Relaxed structures: P-6m2 WN(10-12) on P-6m2 WC(10-10)

1 cell of WN(10-12) on 2 of WC(10-10), with [1-210] along [0001]; the film is strained by +1.7% and −0.4% in the plane and −0.7% along its normal. The learned potential PET-MAD placed the film on the substrate, for up to three pairs of terminations. DFT then relaxed up to 6 Å on each side of the interface, with the rest of the substrate held and the rest of the film rigid, and the same atoms of each slab alone.

The interface (10 C, 10 N and 20 W atoms), relaxed in r2SCAN+rVV10:
40
Lattice="2.8329 0 0 0 5.8098 0 0 0 38.4" pbc="T T F"
W 2.83 0 7.154
W 2.83 2.905 7.154
C 1.413 1.452 7.88
C 1.413 4.357 7.88
W 2.831 1.453 9.585
W 2.831 4.357 9.585
C 1.411 0 10.441
C 1.411 2.905 10.441
W 0 0 12.115
W 0 2.905 12.115
C 1.416 1.453 12.954
C 1.416 4.357 12.954
W 0 1.449 14.621
W 0 4.354 14.628
C 1.417 2.91 15.467
C 1.417 5.799 15.454
W 0 0.002 17.128
W 0 2.905 17.14
C 1.417 1.465 17.771
C 1.417 4.353 18.044
W 1.417 1.116 19.662
W 0 4.453 19.672
N 1.417 2.934 20.508
N 0 4.727 21.776
W 0 2.663 22.013
N 1.417 1.203 22.853
W 1.417 4.886 23.207
N 0 3.429 24.056
W 0.001 1.222 24.451
N 1.417 5.63 25.278
W 1.416 3.441 25.695
N 0.002 1.976 26.496
W 0.001 5.559 26.919
N 1.418 4.111 27.784
W 1.419 1.975 28.113
N 0.003 0.525 28.867
W 0.002 4.061 29.468
N 1.419 2.646 30.084
W 1.417 0.522 30.493
N 0.002 5.179 31.216

The strained slab of P-6m2 WN(10-12) alone (10 N and 10 W atoms), relaxed in r2SCAN+rVV10:
20
Lattice="2.8329 0 0 0 5.8098 0 0 0 25.6" pbc="T T F"
W 0.009 4.048 7.06
N 1.415 2.455 7.694
W 1.415 0.407 8.072
N 0.001 4.835 8.913
W 0 2.535 9.301
N 1.417 1.117 10.163
W 1.417 4.773 10.556
N 0 3.284 11.345
W 0 1.073 11.801
N 1.417 5.461 12.609
W 1.416 3.272 13.026
N 0.002 1.807 13.827
W 0.001 5.389 14.25
N 1.418 3.941 15.115
W 1.419 1.806 15.443
N 0.003 0.356 16.198
W 0.002 3.892 16.799
N 1.419 2.476 17.415
W 1.417 0.352 17.824
N 0.002 5.01 18.547
